Relaxed crystal structures

LiScVO4 (Imma), relaxed in r2SCAN+U:
{"group": "Imma", "cell": {"a": 5.889, "b": 6.236, "c": 8.397}, "sites": [["Li", "4e", 0, 0.25, 0.6193], ["Sc", "4a", 0, 0, 0], ["V", "4c", 0.25, 0.25, 0.25], ["O", "8h", 0, 0.0349, 0.2456], ["O", "8i", 0.2356, 0.25, 0.0264]]}

LiV2O4 (P2/m), relaxed in r2SCAN+U:
{"group": "P2/m", "cell": {"a": 4.716, "b": 2.898, "c": 4.712, "beta": 92.25}, "sites": [["Li", "1c", 0, 0, 0.5], ["V", "1a", 0, 0, 0], ["V", "1h", 0.5, 0.5, 0.5], ["O", "2m", 0.3149, 0, 0.2772], ["O", "2n", 0.835, 0.5, 0.2273]]}

LiV8O16 (P1), relaxed in r2SCAN+U:
{"group": "P1", "cell": {"a": 5.41, "b": 6.672, "c": 6.673, "alpha": 85.35, "beta": 89.49, "gamma": 90.07}, "sites": [["Li", "1a", 0.142, 0.3815, 0.6365], ["V", "1a", 0.6065, 0.3691, 0.6346], ["V", "1a", 0.5848, 0.8835, 0.1338], ["V", "1a", 0.0933, 0.1126, 0.9037], ["V", "1a", 0.0892, 0.6415, 0.3661], ["V", "1a", 0.9185, 0.6273, 0.8817], ["V", "1a", 0.9147, 0.123, 0.3877], ["V", "1a", 0.4223, 0.3791, 0.1367], ["V", "1a", 0.4189, 0.8688, 0.639], ["O", "1a", 0.1169, 0.4171, 0.9398], ["O", "1a", 0.8884, 0.1867, 0.6689], ["O", "1a", 0.3862, 0.1721, 0.6946], ["O", "1a", 0.1346, 0.3552, 0.3346], ["O", "1a", 0.8831, 0.5771, 0.6044], ["O", "1a", 0.3795, 0.5954, 0.5811], ["O", "1a", 0.6196, 0.4332, 0.924], ["O", "1a", 0.6368, 0.3232, 0.357], ["O", "1a", 0.1211, 0.9176, 0.4368], ["O", "1a", 0.8849, 0.6882, 0.1684], ["O", "1a", 0.3877, 0.665, 0.1921], ["O", "1a", 0.1386, 0.8399, 0.8263], ["O", "1a", 0.8626, 0.0689, 0.1121], ["O", "1a", 0.3717, 0.1019, 0.0875], ["O", "1a", 0.6163, 0.934, 0.4243], ["O", "1a", 0.634, 0.8245, 0.8586]]}

LiV4O8 (Cc), relaxed in r2SCAN+U:
{"group": "Cc", "cell": {"a": 9.82, "b": 9.125, "c": 5.45, "beta": 89.13}, "sites": [["Li", "4a", 0.015, 0.1234, 0.146], ["V", "4a", 0.0155, 0.8575, 0.1144], ["V", "4a", 0.0176, 0.3884, 0.0927], ["V", "4a", 0.2661, 0.8754, 0.4171], ["V", "4a", 0.2676, 0.3747, 0.4091], ["O", "4a", 0.1852, 0.9918, 0.1157], ["O", "4a", 0.187, 0.4955, 0.1189], ["O", "4a", 0.4386, 0.4905, 0.389], ["O", "4a", 0.4362, 0.9893, 0.3855], ["O", "4a", 0.3534, 0.7635, 0.1334], ["O", "4a", 0.3419, 0.2579, 0.1375], ["O", "4a", 0.0947, 0.2668, 0.3674], ["O", "4a", 0.1023, 0.7583, 0.3836]]}
